Relaxed structures from a DFT study of these cases:
- N on O's site with added F near the interface of amorphous Al2O3 on amorphous InGaZnO4
- N on O's site near the interface of amorphous Al2O3 on amorphous InGaZnO4

They can include metastable forms and reference structures, such as a clean host or a free molecule. Learned potentials proposed many of the starting structures, and made any amorphous part.

A periodic cell (Al52FGa20In20NO157Zn20, charge +2, net moment 2 μB), relaxed in r2SCAN:
271
Lattice="11 0 0 0 11 0 0 0 25.6374" pbc="T T T"
O 7.566 9.488 0.215
O 0.273 9.92 0.25
Ga 8.305 3.761 0.317
In 2.582 3.949 0.505
Zn 6.99 0.27 0.708
Zn 3.566 0.527 0.687
O 5.699 7.196 0.676
In 9.397 9.086 1.035
Ga 5.697 5.307 1.075
O 8.972 5.33 1.121
In 3.575 7.51 1.092
O 5.853 3.242 1.173
In 10.945 6.15 1.19
O 1.388 7.723 1.166
O 3.843 5.38 1.357
O 9.095 2.66 1.606
Zn 10.993 2.905 1.639
O 3.312 9.835 1.646
O 0.429 0.979 1.743
O 3.109 2.192 1.659
Zn 1.436 9.643 1.855
O 0.928 4.478 2.196
O 5.795 0.286 2.369
O 8.734 10.649 2.392
Ga 5.728 2.125 2.552
O 9.594 7.572 2.551
O 6.378 5.572 2.874
Ga 10.311 0.33 3.022
Zn 8.427 5.834 2.961
O 4.262 7.706 3.109
Ga 2.816 2.025 3.442
Zn 8.796 2.915 3.479
O 0.328 9.75 3.492
In 4.221 9.89 3.531
O 0.956 6.714 3.74
O 7.103 2.127 3.804
O 4.558 2.717 3.888
Zn 4.928 4.724 3.926
Ga 1.291 4.878 3.987
Ga 10.663 8.013 3.998
In 7.314 10.92 4.068
Zn 2.786 7.135 4.207
O 2.901 0.407 4.283
O 9.332 4.554 4.281
In 5.998 7.329 4.291
O 10.057 1.484 4.43
O 1.614 3.016 4.365
O 5.965 9.399 4.516
O 3.16 5.219 4.576
O 7.899 6.9 4.991
Zn 1.518 10.22 5.01
O 2.852 8.836 5.107
Ga 5.743 2.456 5.441
O 8.717 10.004 5.366
O 6.131 4.279 5.519
Zn 0.077 2.944 5.602
O 10.62 8.132 5.819
O 6.629 0.936 5.919
O 0.813 4.876 5.93
In 8.217 4.996 5.96
O 5.057 6.835 6.149
In 9.688 0.521 6.346
In 2.78 4.036 6.356
O 4.18 2.342 6.569
In 8.604 8.227 6.557
Zn 0.205 6.487 6.738
O 0.708 10.731 6.703
Zn 2.779 0.92 6.928
In 3.77 8.243 6.876
O 9.731 2.572 6.996
O 1.51 2.46 7.107
O 4.123 10.381 7.227
Zn 5.593 5.342 7.342
O 9.317 6.298 7.405
O 1.677 7.629 7.602
In 6.29 10.835 7.594
O 7.379 4.379 7.8
O 7.009 8.86 7.779
Ga 0.722 9.228 7.792
O 8.41 0.379 8.036
O 3.944 4.483 8.057
In 8.077 2.502 8.451
Ga 4.377 2.671 8.522
O 6.052 1.817 8.644
O 10.056 8.984 8.631
In 0.261 3 8.677
Zn 8.479 5.457 9.045
O 4.078 8.31 8.978
O 3.256 1.15 9.066
Ga 3.753 10.223 9.095
O 5.867 6.085 9.259
O 1.846 9.785 9.253
O 9.473 3.742 9.546
In 6.173 8.117 9.508
Zn 2.185 7.587 9.577
O 10.8 1.226 9.828
In 9.316 10.735 9.811
O 5.538 10.324 9.858
O 1.616 3.781 10.05
Zn 1.562 0.505 10.09
O 8.244 7.025 10.249
Ga 9.938 7.821 10.161
Ga 4.63 5.229 10.308
O 4.531 3.353 10.364
O 0.446 6.854 10.356
Zn 6.13 1.348 10.549
O 8.075 1.29 10.547
O 3.156 6.361 10.74
Ga 2.883 2.931 11.174
O 9.737 9.311 11.294
In 9.572 2.439 11.419
N 7.576 3.923 11.536
In 1.168 5.269 11.581
O 2.191 1.319 11.7
O 3.23 9.221 11.744
Zn 4.843 10.271 11.869
O 5.372 5.897 12.024
Zn 7.277 6.658 11.994
Ga 4.147 7.458 11.981
O 5.805 8.498 12.111
O 5.241 1.098 12.211
O 10.689 3.84 12.292
O 2.828 4.174 12.498
O 7.9 4.708 12.498
O 10.212 0.972 12.847
Ga 1.04 1.188 13.122
Ga 9.793 8.971 13.113
O 8.21 7.87 13.274
O 0.535 8.266 13.411
Ga 2.284 9.081 13.354
Zn 4.196 4.992 13.468
O 3.237 7.295 13.539
Ga 6.125 1.361 13.747
O 0.694 5.576 13.657
O 7.776 2.144 13.88
Ga 6.631 8.645 13.879
F 5.887 3.752 13.96
O 1.601 10.71 13.987
Al 0.03 4.005 14.063
Al 7.735 3.938 14.227
O 1.003 2.544 14.306
O 6.404 10.434 14.268
Al 0.673 6.971 14.637
O 9.508 9.925 14.634
In 9.381 1.032 14.862
O 9.422 3.836 14.868
O 7.423 5.535 15.045
O 3.174 9.212 15.108
O 4.167 5.693 15.329
O 5.752 7.672 15.276
Al 3.655 7.506 15.364
O 5.4 1.48 15.481
O 10.212 7.217 15.572
Al 2.03 10.408 15.738
O 3.08 3.426 15.824
O 1.985 6.776 15.765
Al 5.832 5.767 15.901
Al 8.656 6.478 16.025
Al 6.261 10.999 15.982
Al 1.412 2.526 16.081
O 0.656 4.269 16.089
Al 2.415 5.052 16.112
Al 9.862 8.956 16.091
O 2.272 1.018 16.321
O 7.951 0.297 16.368
Al 4.596 2.79 16.441
O 8.214 8.224 16.385
O 0.501 9.645 16.396
O 10.558 1.896 16.462
Al 9.851 3.599 16.704
O 5.78 4.119 16.737
O 5.537 9.724 16.892
Al 6.562 8.227 17.008
O 8.937 5.165 17.198
O 8.098 2.834 17.255
O 3.959 7.634 17.32
O 6.651 6.402 17.413
Al 7.296 4.345 17.646
O 2.741 10.156 17.669
Al 7.968 1.207 17.878
O 2.533 5.205 17.875
Al 4.177 9.272 17.905
O 4.298 1.977 17.958
O 1.549 2.598 18.079
Al 0.987 9.59 18.118
Al 2.645 1.075 18.169
Al 2.734 6.863 18.381
O 10.333 3.524 18.526
O 6.492 0.561 18.624
O 1.394 7.96 18.6
O 10.199 9.108 18.586
Al 10.928 1.814 18.722
Al 1.176 4.314 18.688
O 6.797 8.505 18.77
O 0.908 0.222 18.852
O 9.372 0.858 18.851
O 0.138 5.758 18.905
Al 7.234 6.789 19.21
Al 9.48 5.056 19.256
Al 10.713 7.446 19.314
O 7.487 4.753 19.354
O 8.969 6.837 19.376
Al 5.127 1.528 19.493
O 4.564 9.333 19.663
Al 9.495 10.309 19.7
Al 6.394 9.966 19.833
O 3.361 0.88 19.894
O 3.476 6.738 19.98
O 1.897 4.256 20.379
O 5.965 6.391 20.386
O 0.486 1.927 20.489
O 6.011 2.807 20.47
O 8.003 10.21 20.544
Al 0.998 0.203 20.756
Al 6.163 4.624 20.82
Al 4.86 7.761 20.787
O 5.589 0.357 20.881
O 2.085 9.763 20.869
O 9.8 4.705 20.974
O 0.128 7.477 21.036
Al 3.775 10.473 20.976
Al 2.969 5.483 21.104
O 10.47 10.369 21.114
Al 1.326 3.014 21.521
O 6.221 8.788 21.482
O 4.398 4.574 21.66
Al 6.617 1.661 21.842
Al 1.679 8.181 21.805
Al 0.081 5.786 21.856
O 3.627 8.257 22.036
O 1.849 6.292 22.199
Al 7.607 9.627 22.171
O 8.282 2.347 22.27
O 7.204 4.86 22.32
Al 8.885 4.2 22.416
O 2.717 2.457 22.523
O 1.02 0.474 22.566
O 0.471 3.998 22.672
O 3.892 10.944 22.777
Al 4.161 3.375 22.942
Al 10.625 10.247 22.904
O 6.995 0.111 23.032
O 9.077 9.085 23.017
O 5.627 2.404 23.146
O 9.795 5.94 23.117
Al 2.493 0.858 23.333
O 0.782 8.864 23.302
O 5.034 6.444 23.622
Al 6.591 5.768 23.722
Al 4.147 7.911 23.664
Al 9.286 7.465 23.781
Al 5.364 10.833 23.774
Al 8.721 1.731 23.891
O 10.015 0.543 24.209
O 9.332 3.547 24.226
O 7.586 7.175 24.209
O 5.356 9.128 24.272
Al 0.114 3.956 24.359
O 4.074 3.487 24.706
O 2.832 8.05 24.798
O 2.164 0.529 24.989
Al 5.726 2.647 25.032
Al 1.048 8.395 25.035
O 6.711 4.622 25.11
O 7.515 1.963 25.197
O 1.005 5.17 25.245
O 10.274 7.662 25.248
Al 6.554 8.224 25.213
O 5.213 0.817 25.259
O 0.618 2.592 25.358
Al 0.458 0.754 25.509

A periodic cell (Al52FGa20In20NO157Zn20, charge +2, net moment 2 μB), relaxed in r2SCAN:
271
Lattice="11 0 0 0 11 0 0 0 25.6374" pbc="T T T"
O 7.557 9.482 0.23
O 0.257 9.915 0.246
Ga 8.281 3.754 0.316
In 2.564 3.947 0.504
O 5.682 7.187 0.647
Zn 6.939 0.256 0.681
Zn 3.536 0.535 0.675
In 9.395 9.085 1.043
Ga 5.681 5.305 1.067
O 8.964 5.324 1.101
In 3.564 7.512 1.077
O 1.379 7.72 1.143
O 5.846 3.233 1.179
In 10.942 6.141 1.165
O 3.829 5.383 1.339
O 9.075 2.653 1.601
Zn 10.976 2.896 1.632
O 3.325 9.83 1.626
O 0.412 0.974 1.743
O 3.093 2.194 1.655
Zn 1.449 9.645 1.831
O 0.928 4.465 2.183
O 5.82 0.284 2.373
O 8.775 10.61 2.449
O 9.63 7.55 2.532
Ga 5.775 2.12 2.57
O 6.392 5.561 2.857
Zn 8.449 5.819 2.946
Ga 10.348 0.312 3.064
O 4.3 7.707 3.082
Ga 2.841 2.017 3.444
Zn 8.837 2.885 3.489
O 0.379 9.738 3.487
In 4.261 9.887 3.506
O 1.024 6.707 3.712
O 7.142 2.112 3.825
O 4.588 2.696 3.904
Zn 4.977 4.702 3.943
Ga 1.318 4.871 3.97
Ga 10.722 7.991 3.96
In 7.355 10.917 4.095
O 9.397 4.54 4.242
Zn 2.851 7.118 4.209
O 2.93 0.39 4.257
In 6.042 7.323 4.256
O 1.647 3.015 4.378
O 10.101 1.474 4.474
O 6.008 9.386 4.499
O 3.204 5.201 4.571
O 7.944 6.88 4.958
Zn 1.569 10.187 5.009
O 2.914 8.82 5.096
Ga 5.757 2.439 5.475
O 6.192 4.253 5.515
O 8.737 10.052 5.452
Zn 0.126 2.95 5.64
O 10.666 8.15 5.769
O 6.615 0.906 5.931
O 0.854 4.904 5.915
In 8.324 4.988 5.934
O 5.096 6.824 6.113
In 2.8 4.04 6.348
In 9.76 0.539 6.428
In 8.662 8.218 6.531
O 4.191 2.384 6.615
Zn 0.304 6.549 6.716
O 0.819 10.767 6.712
In 3.857 8.27 6.866
Zn 2.783 0.92 6.977
O 9.757 2.624 7.033
O 1.542 2.513 7.16
O 4.176 10.38 7.221
Zn 5.731 5.378 7.273
O 9.416 6.311 7.362
O 1.736 7.681 7.615
In 6.395 10.75 7.589
O 7.456 4.44 7.771
O 7.077 8.753 7.789
Ga 0.832 9.307 7.858
O 4.031 4.551 8.043
O 8.446 0.414 8.097
In 8.1 2.559 8.477
O 6.097 1.851 8.638
Ga 4.411 2.622 8.569
O 10.152 9.113 8.646
In 0.27 3.059 8.745
Zn 8.563 5.538 8.993
O 4.175 8.293 8.966
O 3.338 1.105 9.057
Ga 3.889 10.207 9.11
O 5.959 6.047 9.346
O 1.97 9.781 9.322
O 9.464 3.846 9.624
Zn 2.278 7.677 9.598
In 6.27 8.084 9.617
O 10.968 1.207 9.665
O 5.717 10.278 9.732
Ga 4.397 5.22 9.814
In 9.409 10.921 9.906
O 1.647 4.01 9.973
Zn 1.695 0.543 10.11
O 8.415 7.083 10.222
Ga 10.039 7.997 10.15
O 4.414 3.424 10.356
O 0.538 7.02 10.409
Zn 6.219 1.124 10.452
O 8.132 1.506 10.53
O 3.329 6.418 10.716
Ga 2.786 3.119 11.249
O 9.791 9.444 11.336
In 9.277 2.835 11.611
In 0.97 5.363 11.578
O 2.144 1.471 11.705
O 3.32 9.274 11.834
Zn 8.097 6.359 12.02
Ga 4.105 7.479 12.007
O 5.835 8.256 11.973
O 5.433 0.919 12.104
O 0.008 3.605 12.285
Zn 5.009 10.134 12.304
O 8.294 4.551 12.405
O 2.622 4.473 12.463
O 5.755 5.717 12.469
O 10.038 1.138 12.883
Ga 0.91 1.297 13.058
O 8.369 7.852 13.231
Ga 9.831 9.105 13.165
F 4.24 2.746 13.419
N 5.663 4.938 13.435
Ga 2.246 9.119 13.357
O 0.521 8.305 13.45
Ga 5.782 1.786 13.627
O 0.291 5.665 13.643
O 3.22 7.278 13.552
Ga 6.694 8.383 13.775
O 7.462 2.414 13.888
O 1.528 10.781 13.909
Zn 3.631 4.544 13.991
Al 0.098 3.978 14.082
Al 7.972 4.113 14.064
O 6.256 10.135 14.073
O 1.084 2.544 14.357
Al 0.547 7.005 14.68
O 9.496 10.004 14.701
In 9.245 1.146 14.859
O 9.497 3.624 14.862
O 7.582 5.585 15.002
O 3.102 9.233 15.096
O 5.734 7.555 15.194
O 5.282 1.372 15.394
Al 3.573 7.505 15.374
O 4.058 5.726 15.53
Al 5.842 5.715 15.677
O 1.896 6.772 15.744
O 10.192 7.3 15.736
Al 1.974 10.482 15.66
Al 6.183 10.874 15.688
O 3.078 3.483 15.831
Al 1.398 2.522 16.123
O 0.657 4.279 16.096
Al 8.635 6.541 16.14
O 7.801 0.343 16.235
Al 2.357 5.102 16.247
Al 9.822 9.038 16.207
O 2.323 1.045 16.318
Al 4.587 2.711 16.403
O 8.133 8.285 16.369
O 0.509 9.709 16.378
O 10.578 1.868 16.528
O 5.837 4.029 16.463
Al 9.835 3.556 16.729
O 5.508 9.706 16.792
Al 6.473 8.181 16.942
O 8.94 5.121 17.178
O 8.086 2.801 17.268
O 6.656 6.328 17.301
O 3.908 7.674 17.324
Al 7.258 4.331 17.544
O 2.748 10.192 17.704
Al 7.865 1.154 17.812
Al 4.189 9.311 17.888
O 4.312 2.011 17.967
O 2.485 5.232 17.973
O 1.553 2.604 18.08
Al 1.012 9.604 18.08
Al 2.651 1.078 18.178
Al 2.721 6.903 18.427
O 10.317 3.507 18.537
O 10.138 9.103 18.456
O 6.449 0.502 18.644
O 1.35 7.97 18.592
Al 10.877 1.777 18.651
Al 1.123 4.298 18.742
O 6.674 8.441 18.717
O 0.868 0.212 18.835
O 9.306 0.805 18.761
O 0.086 5.749 18.9
Al 9.422 5.045 19.216
Al 7.164 6.741 19.153
O 7.415 4.742 19.277
O 8.908 6.837 19.286
Al 10.666 7.439 19.263
Al 5.12 1.508 19.504
Al 9.46 10.283 19.64
O 4.532 9.336 19.663
Al 6.357 9.935 19.814
O 3.353 0.889 19.895
O 3.44 6.744 20.017
O 0.436 1.917 20.45
O 1.842 4.246 20.415
O 5.922 6.366 20.366
O 5.998 2.791 20.472
O 7.98 10.13 20.497
Al 0.951 0.199 20.727
Al 6.128 4.606 20.808
Al 4.835 7.751 20.793
O 5.572 0.34 20.897
O 9.728 4.727 20.942
O 2.048 9.769 20.852
O 0.078 7.487 20.993
Al 3.743 10.463 20.973
Al 2.928 5.471 21.124
O 10.43 10.349 21.068
Al 1.26 2.981 21.525
O 6.194 8.764 21.475
O 4.359 4.551 21.655
Al 6.6 1.65 21.841
Al 0.023 5.795 21.817
Al 1.639 8.184 21.783
O 3.592 8.279 22.029
Al 7.582 9.609 22.146
O 1.788 6.297 22.188
O 8.262 2.34 22.267
O 7.172 4.848 22.308
Al 8.863 4.196 22.408
O 0.971 0.481 22.536
O 2.662 2.456 22.534
O 0.373 3.97 22.649
O 3.853 10.944 22.772
Al 4.127 3.35 22.938
Al 10.585 10.242 22.874
O 6.984 0.097 23.018
O 9.051 9.079 22.999
O 5.594 2.379 23.142
O 9.759 5.941 23.097
Al 2.444 0.845 23.32
O 0.751 8.87 23.28
O 5.009 6.454 23.576
Al 4.13 7.926 23.65
Al 6.56 5.765 23.707
Al 9.26 7.463 23.773
Al 5.34 10.843 23.754
Al 8.697 1.725 23.889
O 9.986 0.531 24.198
O 9.294 3.545 24.232
O 7.561 7.171 24.197
O 5.345 9.136 24.261
Al 0.079 3.941 24.351
O 4.053 3.478 24.702
O 2.814 8.059 24.78
O 2.129 0.519 24.978
Al 5.704 2.645 25.032
Al 1.029 8.398 25.016
O 6.677 4.615 25.098
O 7.488 1.952 25.191
O 0.99 5.153 25.221
O 10.258 7.661 25.233
Al 6.543 8.229 25.204
O 5.188 0.812 25.251
O 0.583 2.579 25.349
Al 0.426 0.746 25.507

A periodic cell (Al52FGa20In20NO157Zn20, charge +2, net moment 2 μB), relaxed in r2SCAN:
271
Lattice="11 0 0 0 11 0 0 0 25.6374" pbc="T T T"
O 7.563 9.496 0.232
Ga 8.288 3.77 0.306
O 0.266 9.932 0.252
In 2.575 3.97 0.498
O 5.665 7.199 0.615
Zn 6.962 0.278 0.698
Zn 3.546 0.546 0.687
In 9.401 9.1 1.048
Ga 5.692 5.323 1.052
O 8.957 5.348 1.083
In 3.561 7.528 1.1
O 5.853 3.265 1.157
In 10.936 6.162 1.17
O 1.382 7.735 1.151
O 3.84 5.392 1.359
O 3.105 2.219 1.65
O 9.096 2.676 1.587
Zn 10.995 2.924 1.644
O 3.314 9.847 1.635
O 0.426 0.997 1.749
Zn 1.44 9.653 1.855
O 0.926 4.508 2.189
O 5.802 0.311 2.364
O 8.759 10.649 2.422
Ga 5.729 2.15 2.539
O 9.623 7.569 2.545
O 6.391 5.611 2.837
Zn 8.433 5.844 2.931
Ga 10.335 0.342 3.049
O 4.28 7.74 3.103
Ga 2.814 2.053 3.438
Zn 8.817 2.926 3.466
O 0.352 9.763 3.502
In 4.24 9.925 3.519
O 7.11 2.171 3.776
O 1.023 6.761 3.753
O 4.56 2.751 3.875
Zn 4.931 4.768 3.883
Ga 1.31 4.918 3.977
Ga 10.693 8.016 3.995
In 7.343 10.968 4.074
O 9.369 4.576 4.238
O 2.906 0.428 4.257
Zn 2.85 7.168 4.286
In 6.036 7.38 4.262
O 1.616 3.05 4.359
O 10.066 1.5 4.453
O 5.985 9.452 4.527
O 3.179 5.237 4.584
O 7.921 6.93 4.987
Zn 1.549 10.224 5.015
O 2.92 8.887 5.146
Ga 5.746 2.513 5.418
O 8.696 10.06 5.445
O 6.142 4.331 5.474
Zn 0.088 2.983 5.608
O 10.642 8.181 5.812
O 6.654 1.014 5.899
O 0.825 4.92 5.922
In 8.275 5.014 5.927
O 5.054 6.897 6.095
In 9.747 0.545 6.395
In 2.777 4.074 6.364
O 4.17 2.382 6.567
In 8.622 8.25 6.576
Zn 0.252 6.55 6.726
O 0.81 10.777 6.745
In 3.862 8.33 6.922
Zn 2.73 0.93 6.987
O 9.745 2.618 7.023
O 1.513 2.523 7.135
Zn 5.668 5.415 7.221
O 4.195 10.435 7.339
O 9.356 6.316 7.374
In 6.356 10.84 7.515
O 1.74 7.665 7.617
O 7.396 4.376 7.745
O 7.03 8.892 7.855
Ga 0.808 9.276 7.85
O 8.435 0.42 8.075
O 4.027 4.542 8.062
In 8.046 2.521 8.466
Ga 4.393 2.614 8.48
O 6.043 1.738 8.647
In 0.207 3.044 8.687
O 10.134 9.053 8.657
Zn 8.461 5.508 8.979
O 4.132 8.356 9.046
O 3.218 1.174 9.091
O 5.954 6.157 9.139
Ga 3.825 10.279 9.229
O 1.912 9.791 9.348
O 9.396 3.797 9.605
Zn 2.297 7.585 9.565
In 6.227 8.168 9.638
O 10.756 1.294 9.869
Ga 4.6 5.172 9.895
In 9.274 10.799 9.89
O 1.623 3.828 9.995
Zn 1.492 0.521 10.071
O 8.425 7.048 10.205
Ga 10.081 7.891 10.152
O 5.469 10.339 10.222
O 4.492 3.326 10.267
O 0.61 6.942 10.428
Zn 6.079 1.34 10.598
O 8.028 1.398 10.608
O 3.385 6.331 10.748
Ga 2.878 2.888 11.098
O 9.834 9.353 11.338
In 9.474 2.609 11.461
O 6.037 5.179 11.642
In 1.175 5.258 11.551
O 2.118 1.323 11.695
N 6.728 4.084 11.736
Zn 7.679 6.536 11.925
Ga 4.113 7.521 11.971
O 5.933 7.929 12.01
O 3.362 9.258 11.971
O 5.104 1.326 12.26
O 10.752 3.885 12.321
Zn 4.956 10.397 12.264
O 2.782 4.134 12.418
O 8.008 4.513 12.353
O 10.128 1.123 12.907
Ga 0.98 1.243 13.125
Ga 9.82 8.975 13.139
O 8.321 7.798 13.292
Ga 2.197 9.174 13.388
O 0.566 8.237 13.472
O 3.466 7.027 13.574
Ga 5.845 2.067 13.693
Zn 3.675 5.016 13.734
O 0.849 5.581 13.71
Ga 6.63 8.379 13.799
O 7.632 2.338 13.974
F 5.429 3.879 14.005
O 6.149 10.148 13.97
O 1.524 10.762 14.028
Al 0.153 4.021 14.072
Al 7.999 4.065 14.123
O 1.107 2.578 14.322
O 9.528 9.939 14.647
Al 0.666 6.95 14.722
In 9.274 1.061 14.857
O 9.561 3.865 14.862
O 7.432 5.506 15.001
O 3.099 9.143 15.059
O 5.739 7.567 15.27
O 5.256 1.455 15.358
Al 3.674 7.468 15.419
O 4.117 5.665 15.563
O 10.181 7.176 15.621
Al 6.119 10.909 15.606
O 1.985 6.776 15.832
Al 2.009 10.391 15.772
O 3.071 3.428 15.876
Al 5.839 5.676 15.903
Al 1.422 2.507 16.11
Al 8.595 6.47 16.108
Al 9.854 8.937 16.098
O 7.756 0.281 16.183
O 0.685 4.262 16.178
O 2.284 1 16.341
Al 2.411 5.05 16.254
O 10.566 1.874 16.424
O 8.19 8.246 16.359
O 0.498 9.601 16.41
Al 4.575 2.739 16.466
Al 9.885 3.571 16.714
O 5.808 4.037 16.745
O 5.502 9.74 16.761
Al 6.525 8.237 16.953
O 8.122 2.725 17.221
O 8.912 5.087 17.185
O 6.71 6.391 17.351
O 3.982 7.656 17.355
Al 7.32 4.207 17.654
O 2.734 10.118 17.655
Al 7.878 1.08 17.774
Al 4.218 9.306 17.902
O 4.293 1.927 17.976
O 2.537 5.202 17.99
O 1.533 2.569 18.099
Al 0.984 9.546 18.136
Al 2.628 1.045 18.196
Al 2.765 6.878 18.43
O 10.302 3.475 18.54
O 1.384 7.92 18.622
O 10.189 9.061 18.579
O 6.468 0.49 18.657
O 9.333 0.752 18.722
Al 10.884 1.765 18.702
Al 1.144 4.285 18.721
O 6.743 8.498 18.718
O 0.894 0.193 18.84
O 0.09 5.719 18.888
Al 7.204 6.777 19.157
O 7.477 4.693 19.337
Al 9.443 5.02 19.265
O 8.934 6.81 19.337
Al 10.693 7.404 19.308
Al 5.113 1.474 19.518
O 4.556 9.322 19.665
Al 9.473 10.267 19.679
Al 6.379 9.946 19.84
O 3.341 0.83 19.914
O 3.47 6.739 20.036
O 5.952 6.36 20.337
O 1.85 4.245 20.411
O 0.443 1.904 20.474
O 5.994 2.775 20.464
O 7.993 10.171 20.538
Al 0.977 0.187 20.746
Al 6.148 4.597 20.802
Al 4.865 7.732 20.812
O 2.035 9.732 20.843
O 5.578 0.326 20.913
O 9.777 4.696 20.98
O 0.101 7.444 21.032
Al 3.74 10.401 21.008
Al 2.948 5.46 21.124
O 10.443 10.367 21.099
Al 1.28 2.982 21.529
O 6.232 8.749 21.471
O 4.383 4.543 21.642
Al 6.609 1.643 21.839
Al 1.65 8.17 21.8
Al 0.067 5.767 21.868
O 3.624 8.338 22.023
O 1.841 6.299 22.212
Al 7.598 9.613 22.173
O 8.266 2.341 22.265
O 7.183 4.856 22.302
Al 8.86 4.192 22.421
O 1.004 0.47 22.548
O 2.688 2.45 22.521
O 0.447 3.989 22.675
O 3.865 10.944 22.788
Al 4.143 3.352 22.928
Al 10.605 10.248 22.896
O 6.999 0.104 23.034
O 9.07 9.083 23.015
O 5.605 2.377 23.139
O 9.779 5.934 23.125
Al 2.468 0.856 23.333
O 0.766 8.867 23.292
O 5.022 6.484 23.503
Al 6.566 5.787 23.69
Al 4.142 7.951 23.652
Al 9.276 7.464 23.784
Al 5.352 10.863 23.768
Al 8.704 1.726 23.888
O 10.004 0.545 24.201
O 9.311 3.545 24.218
O 7.568 7.187 24.192
O 5.361 9.153 24.259
Al 0.091 3.958 24.363
O 4.063 3.502 24.689
O 2.829 8.065 24.787
O 2.142 0.539 24.989
Al 5.714 2.662 25.024
Al 1.043 8.41 25.03
O 6.684 4.635 25.074
O 7.498 1.969 25.189
O 0.996 5.176 25.229
O 10.266 7.675 25.244
Al 6.554 8.247 25.203
O 5.196 0.833 25.259
O 0.598 2.598 25.358
Al 0.441 0.765 25.517
